Relaxed surfaces of Zr3O2 (R-3c)

Miller indices refer to the conventional cell with roughly a = 5.6 Å, c = 16.1 Å. A slab's termination, or an adsorbate's site, needn't be the most stable one. Unless it was free, the lattice is the bulk crystal's, which may come from another functional.

A (21-34) slab (28 O and 42 Zr atoms), relaxed in r2SCAN:
70
Lattice="6.1993 0 0 -1.1361 13.9314 0 0 0 26.6734" pbc="T T F"
Zr 1.037 10.174 7.705
O 2.106 8.192 7.936
Zr 4.132 9.152 8.147
Zr 0.212 7.09 8.204
O 2.859 1.238 8.323
O 1.397 5.028 8.471
O 1 12.064 8.622
Zr 3.303 6.255 8.723
Zr 5.627 4.016 8.824
Zr 2.528 3.149 9.148
Zr 4.691 0.91 9.204
Zr 1.665 0.092 9.659
O 4.686 12.973 9.681
O 5.271 5.986 9.79
Zr 2.81 11.722 9.764
O 4.019 9.853 10.231
Zr -0.263 11.041 10.225
O 4.507 2.84 10.289
Zr 1.953 8.668 10.271
Zr 1.128 5.583 10.844
Zr 5.04 7.922 10.865
Zr 0.288 2.508 11.406
O 2.2 3.681 11.403
Zr 4.213 4.812 11.419
O 1.64 10.673 11.423
O 1.46 0.595 11.882
Zr 3.387 1.768 11.948
O 0.897 7.567 11.926
Zr 4.507 13.391 11.947
Zr 3.661 10.305 12.483
Zr 1.401 12.646 12.497
O 5.308 1.454 13.105
Zr 2.802 7.21 13.064
O 4.733 8.42 13.084
Zr 0.553 9.568 13.054
Zr 1.979 4.157 13.619
O 3.998 5.305 13.59
Zr -0.27 6.515 13.609
O 3.423 12.271 13.568
Zr 1.13 1.079 14.177
Zr 5.07 3.42 14.19
Zr 4.224 0.334 14.726
O 1.635 6.158 14.747
Zr -0.855 11.957 14.726
O 1.072 13.13 14.792
O 0.891 3.052 15.25
Zr 4.518 8.913 15.254
O 0.332 10.043 15.271
Zr 2.243 11.217 15.268
Zr 3.691 5.803 15.808
Zr 1.403 8.142 15.829
Zr 2.795 2.684 16.449
O 4.712 3.872 16.442
Zr 0.578 5.057 16.402
O 4.224 10.884 16.384
Zr 5.921 2.003 16.909
O 3.46 7.739 16.883
O 4.045 0.752 16.993
Zr 0.866 13.633 17.015
Zr 0.004 10.576 17.525
Zr 4.04 12.815 17.47
Zr 3.104 9.709 17.849
Zr 5.428 7.469 17.95
O 1.532 1.661 18.051
O 1.135 8.697 18.203
O -0.327 12.487 18.35
Zr 4.599 4.573 18.526
Zr 2.32 6.635 18.47
O 0.425 5.533 18.738
Zr 1.495 3.551 18.968

A (11-26) slab (24 O and 36 Zr atoms), relaxed in r2SCAN:
60
Lattice="8.3559 0 0 -3.7565 8.9473 0 0 0 26.4453" pbc="T T F"
O 4.611 3.658 7.616
O -0.059 3.448 7.748
Zr 6.372 2.667 7.884
Zr 4.976 5.637 7.948
Zr 3.791 8.592 7.955
Zr 0.906 2.123 9.083
Zr -0.316 5.096 9.053
Zr -1.645 8.094 9.145
O 2.939 1.236 9.234
O 0.469 7.229 9.33
O 7.19 1.254 9.398
O 4.712 7.269 9.487
Zr 5.041 0.379 9.682
Zr 3.838 3.355 9.671
Zr 2.544 6.416 9.766
Zr 6.693 2.809 10.984
Zr 5.443 5.806 10.995
Zr 4.207 8.82 11.016
O -0.868 4.903 11.24
O 4.644 1.927 11.342
O 0.491 1.974 11.347
O 3.312 4.9 11.286
Zr 2.542 1.068 11.596
Zr 1.273 4.059 11.579
Zr 0.016 7.009 11.6
Zr 5.444 0.528 12.927
Zr 4.183 3.519 12.894
Zr 2.939 6.492 12.93
O -0.432 8.581 13.171
O 3.747 8.593 13.187
O 0.89 5.643 13.274
O 5.067 5.632 13.258
Zr -1.229 4.749 13.518
Zr -2.481 7.733 13.515
Zr 0.031 1.759 13.552
Zr 1.672 4.209 14.849
Zr 0.442 7.216 14.845
Zr 2.942 1.219 14.866
O 3.724 3.303 15.098
O -0.429 3.351 15.104
O 0.902 0.377 15.159
O 5.083 0.374 15.206
Zr 4.607 5.405 15.429
Zr 5.878 2.469 15.461
Zr 3.371 8.419 15.45
Zr -2.086 7.809 16.679
Zr 0.377 1.922 16.774
Zr -0.826 4.898 16.763
O 5.38 4.024 17.047
O 4.102 6.956 16.959
O -0.011 6.996 17.115
O 1.276 4.042 17.212
Zr 2.103 6.131 17.3
Zr 4.531 0.182 17.392
Zr 3.308 3.155 17.362
Zr 5.023 5.633 18.49
Zr 3.837 8.588 18.498
Zr 6.199 2.61 18.561
O 4.274 1.829 18.697
O -0.397 1.62 18.829

A (12-35) slab (28 O and 42 Zr atoms), relaxed in r2SCAN:
70
Lattice="6.1993 0 0 2.5316 14.6052 0 0 0 25.8361" pbc="T T F"
O 5.361 12.931 7.743
Zr 7.323 14.098 7.701
Zr 1.669 0.151 7.883
O 1.399 7.271 7.878
O 4.536 9.887 8.333
Zr 6.469 11.012 8.276
Zr 3.383 11.901 8.371
Zr 5.753 7.987 8.534
O 5.932 1.099 8.587
Zr 2.549 8.791 8.756
Zr 4.749 4.965 9.279
Zr 1.672 5.8 9.313
O 7.666 12.595 9.308
O 2.803 3.883 9.374
Zr 3.964 1.831 9.558
Zr 0.854 2.718 9.791
O 2.024 0.759 9.976
Zr 5.634 13.343 10.151
O 5.92 6.502 10.275
Zr 2.53 14.265 10.428
Zr 4.778 10.26 10.698
O 5.143 3.403 10.799
O 2.761 9.166 11.021
Zr 7.915 11.152 10.986
Zr 3.951 7.204 11.198
Zr 7.025 8.085 11.439
O 2.036 6.108 11.598
Zr 3.101 4.109 11.707
O 5.864 11.862 11.868
Zr 6.233 5.013 11.999
Zr 2.269 1.046 12.21
O 5.129 8.779 12.445
Zr 5.374 1.971 12.5
O 2.77 14.579 12.608
Zr 3.947 12.592 12.778
Zr 7.056 13.44 13.058
O 2.034 11.453 13.228
Zr 3.098 9.456 13.336
O 3.342 2.647 13.391
Zr 6.203 10.381 13.626
Zr 2.238 6.414 13.837
O 5.139 14.169 13.968
Zr 5.371 7.318 14.129
O 6.436 5.318 14.239
Zr 1.446 3.341 14.397
Zr 4.521 4.223 14.639
Zr 0.557 0.274 14.85
O 5.711 2.26 14.815
O 3.329 8.023 15.037
Zr 3.694 1.166 15.139
Zr 2.274 11.767 15.408
O 2.552 4.925 15.562
Zr 5.37 12.689 15.685
O 6.448 10.668 15.86
Zr 7.618 8.709 16.045
Zr 4.508 9.596 16.278
Zr 6.8 5.626 16.523
O 5.668 7.544 16.462
O 3.337 13.436 16.528
Zr 3.723 6.461 16.557
Zr 5.923 2.635 17.08
O 2.54 10.327 17.249
Zr 2.719 3.44 17.302
O 3.936 1.539 17.503
Zr 7.62 14.131 17.465
Zr 2.003 0.415 17.56
O 0.873 4.155 17.958
Zr 6.803 11.275 17.953
Zr 3.68 11.934 18.136
O 5.643 13.1 18.093

A (12-32) slab (24 O and 36 Zr atoms), relaxed in r2SCAN:
60
Lattice="8.3559 0 0 2.9136 9.6291 0 0 0 25.7435" pbc="T T F"
Zr 6.254 0.098 7.721
O 9.001 7.64 7.808
O 4.666 7.738 8.124
Zr 8.53 5.599 8.228
Zr 8.695 2.268 8.282
Zr 2.669 7.472 8.715
O 6.666 1.826 8.931
O 2.473 1.956 8.887
Zr 2.851 4.247 8.926
Zr 5.449 6.131 9.207
Zr 5.024 9.426 9.291
O 4.913 3.978 9.533
O 9.131 4.002 9.673
Zr 4.582 1.715 9.837
Zr 8.032 8.07 9.918
Zr 7.005 3.61 10.393
Zr 7.531 0.415 10.501
O 5.934 7.837 10.699
O 10.105 7.796 10.838
Zr 1.647 2.401 11.102
Zr 9.568 5.637 11.128
O 5.363 0.212 11.339
O 1.21 0.194 11.393
Zr 4.155 4.354 11.686
Zr 3.806 7.558 11.668
Zr 6.677 6.295 12.255
Zr 6.247 9.532 12.254
O 6.299 4.022 12.528
O 2.091 4.051 12.574
Zr 5.84 1.836 12.835
Zr 9.186 8.286 12.909
O 4.579 6.072 13.17
O 8.727 6.1 13.216
Zr 0.423 0.59 13.49
Zr 8.349 3.827 13.489
Zr 2.864 2.564 14.076
Zr 2.515 5.768 14.058
O 2.547 0.3 14.35
O 6.749 0.281 14.404
Zr 5.458 4.485 14.615
Zr 5.023 7.721 14.641
O 4.921 2.326 14.905
O 0.736 2.286 15.044
Zr 4.582 0.078 15.242
Zr 8.021 6.512 15.35
Zr 6.994 2.053 15.826
Zr 10.444 8.408 15.907
O 5.895 6.121 16.07
O 10.113 6.144 16.21
Zr 1.646 0.697 16.452
Zr 1.221 3.991 16.536
Zr 3.819 5.875 16.817
O 8.36 8.296 16.813
O 4.197 8.167 16.856
Zr 4.001 2.65 17.028
Zr 6.496 4.523 17.515
Zr 6.33 7.855 17.462
O 2.005 2.385 17.62
O 6.025 2.482 17.935
Zr 5.858 0.395 18.022

A (10-17) slab (24 O and 36 Zr atoms), relaxed in r2SCAN:
60
Lattice="5.6026 0 0 -2.8013 12.4956 0 0 0 27.8909" pbc="T T F"
O -0.15 4.113 7.762
Zr 0.879 2.426 8.165
Zr -0.959 9.394 8.539
O 0.123 0.367 8.588
Zr 3.682 3.858 8.78
Zr 2.003 10.967 9.008
O 2.781 1.807 9.069
Zr 0.847 5.314 9.293
O 2.858 8.861 9.581
Zr -0.854 12.33 9.676
Zr 3.679 6.837 10.111
O 0.066 10.351 10.171
Zr 4.664 1.328 10.316
O 2.737 4.795 10.596
Zr 0.972 8.293 10.63
Zr 1.849 2.795 11.031
O 0 6.333 11.176
Zr -1.812 9.798 11.414
O 2.808 0.745 11.605
Zr -0.947 4.278 11.712
Zr 0.957 11.227 12.039
O -0.028 2.258 12.164
Zr 1.831 5.721 12.41
O 0.039 9.178 12.636
Zr 0.931 0.228 12.758
Zr -0.92 7.197 13.094
O 2.803 10.711 13.208
Zr 3.734 1.666 13.434
O -0.02 5.142 13.66
Zr 1.892 8.66 13.777
Zr 0.91 3.143 14.114
O 2.821 6.661 14.231
Zr -0.933 10.137 14.456
O -0.002 1.092 14.683
Zr 3.721 4.606 14.796
Zr 1.871 11.575 15.132
O 2.762 2.625 15.254
Zr 0.97 6.082 15.481
O 2.829 9.546 15.727
Zr 1.844 0.576 15.852
Zr 3.748 7.525 16.179
O -0.007 11.058 16.286
Zr 4.613 2.005 16.477
O 2.801 5.47 16.715
Zr 0.953 9.008 16.86
Zr 1.83 3.511 17.261
O 0.064 7.009 17.295
Zr -1.862 10.475 17.574
O 2.735 1.452 17.72
Zr -0.878 4.966 17.78
Zr 0.854 11.968 18.215
O -0.057 2.942 18.31
Zr 1.954 6.49 18.598
O 0.02 9.996 18.822
Zr 0.798 0.836 18.883
Zr -0.88 7.945 19.111
O 2.679 11.437 19.303
Zr 3.761 2.409 19.351
Zr 1.922 9.377 19.726
O 2.951 7.69 20.129
